Relaxed structures: amorphous Al55Si36La9 oxynitride with 38% N

A learned potential made each cell by melting and quenching, and set its density. DFT then relaxed only the atoms.

A cell of the glass (Al19La3N18O30Si12), relaxed in r2SCAN:
82
Lattice="9.9752 0 0 0 9.9752 0 0 0 9.9752" pbc="T T T"
Al 2.45 1.829 0.02
Si 8.474 7.871 0.039
O 1.071 3.032 0.19
O 7.578 9.243 0.182
Si 6.088 9.897 0.163
O 1.222 5.857 0.34
N 4.618 6.205 0.291
N 8.444 2.672 0.543
Si 6.322 5.897 0.724
N 5.814 1.526 0.789
Al 4.187 4.385 1.019
N 6.15 4.248 1.347
O 2.197 8.375 1.264
Si 6.976 2.627 1.414
Si 9.861 3.006 1.392
Al 3.846 7.673 1.378
N 5.201 9.046 1.449
O 9.208 7.555 1.455
N 2.776 1.091 1.632
Si 1.354 5.424 2.032
Al 4.503 0.855 2.14
O 6.666 6.759 2.131
N 2.867 4.672 2.193
O 0.288 1.745 2.365
N 0.009 4.378 2.384
Al 1.792 9.745 2.431
Si 5.883 8.079 2.781
N 7.396 2.083 2.995
Si 9.807 7.687 2.952
O 0.027 9.356 3.033
N 1.227 6.768 3.09
O 4.41 7.398 3.096
Al 8.955 1.025 3.273
La 7.725 4.857 3.602
La 2.18 2.981 3.771
O 6.781 8.831 3.871
O 2.646 9.399 3.947
N 4.556 1.323 3.957
O 8.765 7.113 4.041
Al 6.257 1.83 4.51
O 9.118 1.446 4.925
La 2.788 6.984 4.876
Si 3.412 0.475 5.013
O 6.441 6.503 5.067
O 6.521 3.511 5.185
Al 7.708 7.927 5.211
O 2.782 4.65 5.398
N 2.243 1.504 5.688
N 6.718 0.851 6.091
O 8.795 9.144 6.069
Si 8.452 0.81 6.257
N 4.107 9.477 6.289
Si 5.96 6.636 6.59
O 1.507 8.359 6.626
O 8.791 6.723 6.713
Al 6.153 3.628 6.866
O 6.471 8.193 6.87
Si 5.669 9.751 6.943
Al 2.972 3.913 6.956
O 4.428 6.555 7.007
Al 9.822 8.115 7.137
Al 1.162 1.609 7.164
O 4.542 3.15 7.34
O 6.643 5.323 7.337
N 9.304 1.465 7.557
Al 2.744 9.248 7.592
O 1.53 3.224 7.673
Al 8.261 5.784 8.104
O 2.599 5.209 8.237
O 6.821 2.881 8.319
O 2.165 0.741 8.516
O 9.312 4.422 8.461
N 5.433 0.243 8.588
Al 3.74 6.439 8.626
Al 8.566 2.711 8.686
Al 5.224 2.166 8.921
O 2.845 7.933 8.857
Al 1.113 4.445 8.954
N 9.786 8.052 8.957
N 7.498 6.504 9.62
O 3.839 3.015 9.809
Al 1.318 7.626 9.866

A cell of the glass (Al19La3N18O30Si12), relaxed in r2SCAN:
82
Lattice="9.9752 0 0 0 9.9752 0 0 0 9.9752" pbc="T T T"
N 3.01 9.852 0.018
O 1.648 6.539 0.11
O 5.974 3.895 0.249
N 4.344 6.194 0.291
Al 4.795 9.776 0.373
Al 9.809 6.108 0.615
O 0.507 9.248 0.555
Si 5.605 2.451 0.795
Al 9.648 2.619 0.794
O 2.412 4.269 0.838
O 9.759 4.372 0.868
Si 1.794 0.15 1.141
N 1.312 1.81 1.358
O 4.065 2.36 1.452
Si 2.593 2.941 1.697
Si 4.872 6.396 1.936
O 7.899 9.44 1.926
O 6.599 2.036 1.983
O 6.289 7.163 2.043
N 9.114 6.489 2.246
O 5.054 9.735 2.223
O 9.123 2.813 2.616
Al 7.827 7.74 2.595
Al 6.651 0.487 2.681
Al 9.226 4.657 2.697
O 2.153 9.686 2.694
O 5.128 4.955 2.767
N 3.608 7.152 2.787
Al 3.743 8.904 3.137
O 2.402 3.564 3.229
La 9.904 0.972 3.667
O 7.406 0.775 4.312
Si 5.509 4.777 4.33
La 2.23 6.288 4.268
N 9.693 5.082 4.449
O 8.125 8.201 4.351
O 6.52 3.57 4.6
O 3.602 1.835 4.707
Si 2.947 3.322 4.755
O 6.1 6.167 4.944
Al 9.102 6.809 4.956
N 3.798 9.06 4.992
N 4.044 4.546 5.245
Al 7.289 2.283 5.409
O 0.65 7.676 5.368
O 1.483 0.417 5.549
Si 3.118 0.535 5.53
Si 9.964 3.991 5.699
N 1.64 3.512 5.757
Al 7.476 9.546 5.792
N 9.005 2.629 6.004
Si 6.563 6.737 6.42
Al 0.553 9.067 6.416
N 8.223 6.493 6.536
N 6.174 8.424 6.487
Si 4.516 8.799 6.544
O 6.608 1.164 6.607
N 8.974 9.863 6.893
N 3.88 0.513 7.124
Al 4.358 4.716 7.102
O 0.189 4.799 7.263
Al 9.472 1.598 7.545
O 5.396 3.324 7.591
Al 1.675 3.689 7.605
O 3.818 7.758 7.559
N 5.718 5.894 7.682
Al 5.381 1.565 7.788
Si 8.932 5.847 7.91
O 1.445 9.009 7.922
O 1.342 1.937 8.036
N 2.937 4.774 8.247
Al 2.449 0.46 8.36
O 8.082 4.696 8.642
Al 6.402 4.429 8.668
Al 4.93 7.151 8.829
N 9.381 7.06 9.034
O 8.982 1.749 9.321
Al 1.008 8.025 9.311
La 7.944 9.426 9.381
O 5.759 8.522 9.528
N 5.687 1.218 9.564
Si 2.909 5.438 9.823

A cell of the glass (Al18La3N19O29Si13), relaxed in r2SCAN:
82
Lattice="10.003 0 0 0 10.003 0 0 0 10.003" pbc="T T T"
Al 2.124 0.237 0.147
Al 3.083 3.345 0.127
Si 4.836 8.407 0.092
Al 0.072 7.785 0.514
N 7.213 1.029 0.583
O 6.937 5.643 0.577
N 3.613 9.399 0.562
N 9.374 4.509 0.94
O 1.502 6.733 0.917
Al 8.513 2.266 1.052
Al 5.578 4.736 1.193
Al 1.237 4.912 1.448
Si 8.26 5.725 1.541
N 5.763 8.225 1.504
N 8.816 7.398 1.74
O 2.587 3.539 1.834
Al 6.378 9.95 1.841
O 1.896 0.602 1.926
O 5.98 3.299 2.009
O 4.52 5.856 2.058
Al 3.478 9.723 2.303
Si 5.026 7.256 2.676
O 4.854 0.76 2.809
N 9.05 2.026 2.868
Si 8.722 8.443 3.086
Al 0.655 0.927 3.167
N 7.964 5.133 3.155
N 7.522 9.657 3.217
Al 5.315 2.469 3.323
O 0.903 4.641 3.254
O 3.794 8.222 3.32
O 0.177 9.186 3.34
Al 9.258 3.864 3.513
Al 2.288 3.487 3.693
O 6.069 6.991 3.949
Si 7.943 1.134 3.968
O 4.06 3.375 4.192
Si 7.483 6.226 4.331
N 1.517 1.938 4.406
O 6.611 1.954 4.398
O 8.648 7.41 4.392
La 1.261 7.603 5.148
O 8.689 0.685 5.326
O 9.146 3.595 5.284
La 5.019 9.413 5.284
O 2.327 9.548 5.339
O 2.09 4.17 5.675
Si 1.985 1.081 5.832
Al 3.691 3.45 5.942
O 7.427 5.613 5.86
Al 0.646 3.224 6.24
O 7.019 8.764 6.321
N 3.549 1.664 6.405
N 4.485 7.523 6.424
Si 8.389 9.627 6.552
Al 8.206 4.227 6.665
N 9.784 8.648 6.673
N 0.892 1.568 7.056
O 4.723 4.123 7.144
O 9.726 4.183 7.576
La 6.355 6.884 7.703
Si 3.509 7.909 7.706
N 1.907 7.311 7.814
O 3.535 9.576 7.902
N 8.147 0.529 7.982
Si 3.877 1.157 7.988
O 7.094 3.936 8.025
Si 0.434 8.152 8.119
N 5.496 1.652 8.337
Si 5.592 3.383 8.288
Al 9.875 0.951 8.461
Si 6.789 0.598 8.997
O 9.48 7.13 8.972
O 6.003 9.093 9.041
N 4.18 7.114 9.146
O 2.91 1.73 9.297
Al 0.112 3.992 9.283
Al 2.428 6.306 9.38
N 0.64 9.393 9.423
N 1.866 4.556 9.56
O 9.771 2.236 9.728
O 4.8 3.924 9.708

A cell of the glass (Al19La3N18O30Si12), relaxed in r2SCAN:
82
Lattice="9.9752 0 0 0 9.9752 0 0 0 9.9752" pbc="T T T"
Si 0.652 0.083 0.002
Al 9.794 2.461 0.156
O 6.216 6.746 0.182
Si 5.181 5.451 0.256
Al 5.065 8.066 0.41
N 6.486 9.428 0.36
N 1.381 1.582 0.521
Si 2.972 2.301 0.48
N 5.993 4.036 0.51
N 0.081 8.77 0.949
Si 5.308 0.392 1.15
O 9.869 5.504 1.174
O 4.196 6.285 1.307
La 8.153 7.275 1.304
O 8.855 2.878 1.658
N 4.291 9.102 1.77
N 3.567 2.753 2
Al 5.364 3.152 1.989
N 6.132 1.355 2.488
Al 9.551 4.358 2.47
Si 0.236 9.127 2.561
Al 8.079 1.695 2.759
O 9.103 0.295 2.949
O 1.715 9.554 3.033
Al 4.355 6.493 3.067
Si 3.301 9.123 3.169
Al 2.745 3.505 3.4
O 0.911 3.619 3.497
O 5.825 3.955 3.525
O 9.545 7.948 3.509
O 3.271 5.175 3.616
N 8.446 5.231 3.639
N 6.066 6.629 3.86
Si 5.598 0.707 4.125
N 3.384 7.7 4.111
Si 6.838 5.098 4.184
N 4.008 0.217 4.294
O 8.495 2.185 4.4
O 6.615 9.332 4.493
Al 9.308 6.567 4.635
Al 0.022 2.912 4.905
Al 2.685 6.181 4.942
O 3.456 2.922 4.951
Si 6.427 7.754 5.109
O 5.978 1.765 5.265
Al 5.185 3.332 5.432
N 0.953 6.306 5.387
O 0.943 1.474 5.501
La 8.96 9.958 5.456
O 6.508 4.585 5.744
N 7.95 7.331 5.811
Al 3.768 9.043 5.765
Al 2.598 1.832 6.104
O 9.601 3.895 6.296
O 5.223 7.944 6.272
O 3.614 5.574 6.417
O 2.661 7.88 6.819
Si 1.226 6.97 6.904
N 3.677 0.576 7.054
O 2.039 3.266 7.128
O 0.063 8.099 7.154
O 4.797 3.242 7.278
Si 0.668 4.086 7.527
Al 4.168 6.965 7.497
Si 8.466 7.606 7.487
O 7.846 9.117 7.708
Al 3.409 4.329 7.875
Al 4.962 1.638 8.045
La 7.239 4.118 8.109
N 1.299 5.67 8.056
O 6.718 1.636 8.285
O 4.574 5.591 8.658
N 8.476 6.44 8.69
Al 3.266 9.722 8.666
O 1.585 9.492 8.822
N 9.66 3.753 8.894
O 4.182 8.2 8.853
Al 7.498 0.241 9.031
O 3.028 3.569 9.443
Al 9.95 5.555 9.388
O 9.144 0.868 9.501
N 4.227 1.12 9.805

A cell of the glass (Al19La3N18O30Si12), relaxed in r2SCAN:
82
Lattice="9.9752 0 0 0 9.9752 0 0 0 9.9752" pbc="T T T"
La 6.288 8.315 0.01
O 4.273 3.572 0.075
N 8.908 4.166 0.272
Al 5.223 1.954 0.506
O 5.079 6.094 0.555
N 7.083 1.972 0.707
O 8.885 9.581 0.699
O 7.894 6.816 1.131
Al 2.922 4.091 1.29
Si 8.005 3.206 1.463
Al 2.571 9.262 1.505
Al 1.135 6.608 1.59
Al 0.733 1.919 1.659
O 2.73 5.846 1.692
O 4.462 1.179 1.994
N 4.175 8.458 1.956
Al 4.315 6.622 2.083
O 1.162 8.268 2.138
Al 8.136 0.341 2.236
O 6.523 9.646 2.309
O 1.711 0.588 2.424
N 9.012 2.037 2.497
N 1.727 3.306 2.451
O 4.379 3.766 2.523
N 7.242 4.289 2.542
O 9.97 5.627 2.482
Al 8.164 5.899 2.614
Si 4.958 9.728 2.739
Si 5.706 4.388 3.312
Al 1.042 4.7 3.528
N 5.279 6.008 3.499
O 8.85 9.332 3.632
Al 0.785 9.484 3.68
La 3.313 2.219 3.92
O 8.3 6.707 4.135
O 4.23 0.027 4.215
Al 9.402 2.329 4.291
O 1.968 5.875 4.433
O 0.795 1.252 4.637
Si 8 8.205 4.606
O 6.405 8.379 4.628
O 5.701 3.422 4.672
O 0.074 3.947 4.818
Al 5.392 6.962 5
N 1.324 8.653 5.165
O 8.232 1.98 5.486
Si 1.905 7.123 5.484
Al 6.907 3.005 5.918
N 3.629 7.481 5.895
Al 4.006 9.371 5.923
O 8.648 8.325 6.105
Al 9.683 4.678 6.407
O 5.487 0.07 6.53
O 7.832 4.555 6.458
N 5.796 6.384 6.677
La 0.552 0.54 6.812
N 0.737 6.348 6.839
O 2.906 0.145 7.169
O 6.133 2.449 7.349
Si 9.371 7.464 7.302
Si 4.326 6.919 7.413
Si 7 5.593 7.483
O 0.169 3.611 7.706
Si 5.963 0.913 7.799
N 8.234 6.54 8.196
O 9.902 8.742 8.174
N 3.547 5.623 8.27
O 7.43 0.339 8.38
N 4.457 8.219 8.467
O 6.239 4.798 8.692
Al 1.733 5.776 8.658
Si 3.524 9.632 8.703
N 4.835 0.748 9.142
Si 0.197 3.422 9.348
Si 4.763 5.006 9.341
Al 8.387 1.072 9.664
O 1.645 4.221 9.692
N 2.187 9.461 9.744
N 0.164 1.794 9.772
N 0.609 6.778 9.833
Al 8.846 5.986 9.881
Al 0.487 8.698 9.866

A cell of the glass (Al19La3N18O30Si12), relaxed in r2SCAN:
82
Lattice="9.9752 0 0 0 9.9752 0 0 0 9.9752" pbc="T T T"
Al 7.884 6.801 0.019
N 6.531 1.324 0.233
Al 4.787 0.559 0.321
O 0.314 2.979 0.278
Al 3.185 7.774 0.537
Si 7.706 0.105 0.631
O 7.547 3.969 0.841
N 9.383 0.454 0.906
Al 9.482 4.395 1.012
Si 0.363 8.941 1.005
La 2.912 4.234 1.141
O 2.064 9.08 1.323
Si 0.141 1.882 1.505
O 7.244 6.501 1.703
O 3.996 7.076 1.908
Al 6.66 4.875 2.115
O 4.506 0.415 2.17
O 5.007 4.36 2.219
O 0.817 4.677 2.206
N 9.633 8.049 2.291
O 7.041 9.473 2.251
N 1.561 1.561 2.408
O 9.075 2.736 2.495
Al 7.837 7.842 2.724
Al 2.727 0.031 2.799
Si 5.89 0.357 3.153
Si 3.557 6.849 3.448
O 2.933 5.26 3.533
O 6.658 1.681 3.648
Al 0.61 7.546 3.76
N 2.459 8.089 3.841
Al 1.253 4.648 3.939
O 6.848 4.784 3.892
Al 8.338 2.178 4.012
Al 4.888 4.704 4.007
Si 1.157 1.633 4.102
N 9.624 0.901 4.409
O 4.81 6.477 4.403
O 7.335 7.476 4.406
O 5.386 9.472 4.4
N 2.546 0.692 4.649
N 0.288 5.97 4.64
O 4.531 3.271 4.93
N 1.504 3.103 4.959
Al 7.407 5.807 5.267
Al 3.159 2.323 5.418
Al 2.119 9.032 5.388
N 0.277 8.406 5.525
Al 6.464 8.645 5.486
O 8.314 3.037 5.572
Si 9.296 9.85 5.713
O 7.694 9.792 5.916
Si 0.037 6.689 6.152
La 6.287 2.59 6.512
O 6.306 5.047 6.487
O 8.461 6.441 6.538
O 9.889 0.495 7.107
O 3.802 1.927 7.054
O 5.633 8.492 7.059
O 2.536 8.9 7.107
La 9.957 3.027 7.429
N 0.996 6.177 7.482
N 4.176 6.218 7.643
Al 3.975 8.054 7.683
Si 5.616 5.361 7.972
Al 2.614 5.516 8.103
Al 1.126 9.657 8.115
O 7.963 2.728 8.422
O 2.458 3.753 8.418
O 1.717 1.286 8.506
Si 3.032 2.21 8.455
N 5.612 3.851 8.782
Al 6.139 8.277 8.796
O 6.507 6.486 8.859
Si 0.696 6.685 9.159
N 0.561 8.404 9.337
N 4.416 8.811 9.442
Si 6.844 2.992 9.596
N 9.383 5.822 9.835
N 2.276 6.284 9.809
N 7.578 8.638 9.772
O 3.779 1.923 9.856
